Relaxed crystal structures

Ag2ZnSiO4 (Pc), relaxed in HSE06:
{"group": "Pn", "cell": {"a": 6.971, "b": 5.539, "c": 5.466, "beta": 90.62}, "sites": [["Si", "2a", 0.125, 0.808, 0], ["Zn", "2a", 0.3754, 0.3082, -0.0002], ["Ag", "2a", 0.6278, 0.8105, -0.0054], ["Ag", "2a", 0.8753, 0.3025, 0.0039], ["O", "2a", 0.0894, 0.7861, 0.2939], ["O", "2a", 0.161, 0.0906, 0.9249], ["O", "2a", 0.9362, 0.7089, 0.8508], ["O", "2a", 0.3147, 0.6483, 0.9285]]}

LiAgZnSiO4 (Pc), relaxed in HSE06:
{"group": "Pn", "cell": {"a": 6.743, "b": 5.313, "c": 5.207, "beta": 90.11}, "sites": [["Si", "2a", 0.125, 0.8053, 0], ["Zn", "2a", 0.3754, 0.3196, -0.0035], ["Ag", "2a", 0.6213, 0.8201, 0.0014], ["Li", "2a", 0.8725, 0.3284, -0.0021], ["O", "2a", 0.1222, 0.7567, 0.3102], ["O", "2a", 0.1324, 0.1098, 0.9461], ["O", "2a", 0.929, 0.6761, 0.8696], ["O", "2a", 0.317, 0.6645, 0.8727]]}

LiAgZnGeO4 (Pc), relaxed in HSE06:
{"group": "Pn", "cell": {"a": 6.869, "b": 5.447, "c": 5.3, "beta": 90.09}, "sites": [["Ge", "2a", 0.125, 0.8096, 0], ["Zn", "2a", 0.3756, 0.3227, 0.996], ["Ag", "2a", 0.6212, 0.8162, 0.0008], ["Li", "2a", 0.8718, 0.3319, 0.9977], ["O", "2a", 0.1222, 0.7646, 0.3286], ["O", "2a", 0.1321, 0.128, 0.9411], ["O", "2a", 0.9197, 0.6689, 0.8648], ["O", "2a", 0.3262, 0.6584, 0.8669]]}

Li2ZnSiTe4 (I-4), relaxed in HSE06:
{"group": "I-4", "cell": {"a": 6.356, "c": 11.615}, "sites": [["Li", "2a", 0, 0, 0], ["Si", "2b", 0, 0, 0.5], ["Li", "2c", 0, 0.5, 0.25], ["Zn", "2d", 0, 0.5, 0.75], ["Te", "8g", 0.2742, 0.265, 0.1231]]}

Li2Ag2Zn2GeSiO8 (P1), relaxed in HSE06:
{"group": "P1", "cell": {"a": 6.812, "b": 5.377, "c": 5.254, "alpha": 89.99, "beta": 90.09, "gamma": 90.09}, "sites": [["Si", "1a", 0.125, 0.807, 0], ["Ge", "1a", 0.6239, 0.1922, 0.5042], ["Zn", "1a", 0.3689, 0.3233, 0.9982], ["Zn", "1a", 0.8811, 0.681, 0.4984], ["Ag", "1a", 0.6212, 0.8101, 0.0012], ["Ag", "1a", 0.1198, 0.1737, 0.5059], ["Li", "1a", 0.8752, 0.3315, 1.001], ["Li", "1a", 0.3673, 0.6711, 0.4987], ["O", "1a", 0.1218, 0.7613, 0.3081], ["O", "1a", 0.1329, 0.108, 0.9451], ["O", "1a", 0.931, 0.6787, 0.8697], ["O", "1a", 0.3143, 0.6655, 0.8742], ["O", "1a", 0.6211, 0.2412, 0.8348], ["O", "1a", 0.6311, 0.8695, 0.4474], ["O", "1a", 0.4164, 0.3327, 0.3689], ["O", "1a", 0.8279, 0.342, 0.3696]]}

NaLiZnSiTe4 (I-4), relaxed in HSE06:
{"group": "I-4", "cell": {"a": 6.804, "c": 10.763}, "sites": [["Na", "2a", 0, 0, 0], ["Si", "2b", 0, 0, 0.5], ["Li", "2c", 0, 0.5, 0.25], ["Zn", "2d", 0, 0.5, 0.75], ["Te", "8g", 0.2935, 0.2773, 0.1321]]}

Li2Ag2Zn2GeSiO8 (P21), relaxed in HSE06:
{"group": "P2_1", "cell": {"a": 6.846, "b": 10.805, "c": 5.249, "beta": 89.99}, "sites": [["Si", "2a", -0.0114, 0.41, 0.0382], ["Ge", "2a", 0.5114, 0.6055, 0.4585], ["Zn", "2a", 0.2341, 0.169, 0.0369], ["Zn", "2a", 0.2529, 0.8486, 0.4613], ["Li", "2a", 0.7416, 0.1718, 0.0414], ["Li", "2a", 0.7656, 0.8455, 0.4606], ["Ag", "2a", 0.4828, 0.41, 0.0162], ["Ag", "2a", 0.0171, 0.5986, 0.4792], ["O", "2a", 0.7968, 0.344, 0.9108], ["O", "2a", 0.1779, 0.3397, 0.9136], ["O", "2a", -0.0022, 0.5596, 0.987], ["O", "2a", -0.0136, 0.3874, 0.3479], ["O", "2a", 0.717, 0.6775, 0.5908], ["O", "2a", 0.3081, 0.6801, 0.5909], ["O", "2a", 0.5014, 0.4449, 0.5096], ["O", "2a", 0.5142, 0.6288, 0.1261]]}

Li2Ag2Zn2GeSiO8 (P-4), relaxed in HSE06:
{"group": "P-4", "cell": {"a": 4.875, "c": 8.048}, "sites": [["Si", "1a", 0, 0, 0], ["Ge", "1d", 0.5, 0.5, 0.5], ["Ag", "1b", 0, 0, 0.5], ["Ag", "1c", 0.5, 0.5, 0], ["Li", "2g", 0, 0.5, 0.2423], ["Zn", "2g", 0, 0.5, 0.758], ["O", "4h", 0.1972, 0.1853, 0.1207], ["O", "4h", 0.7061, 0.6961, 0.6342]]}
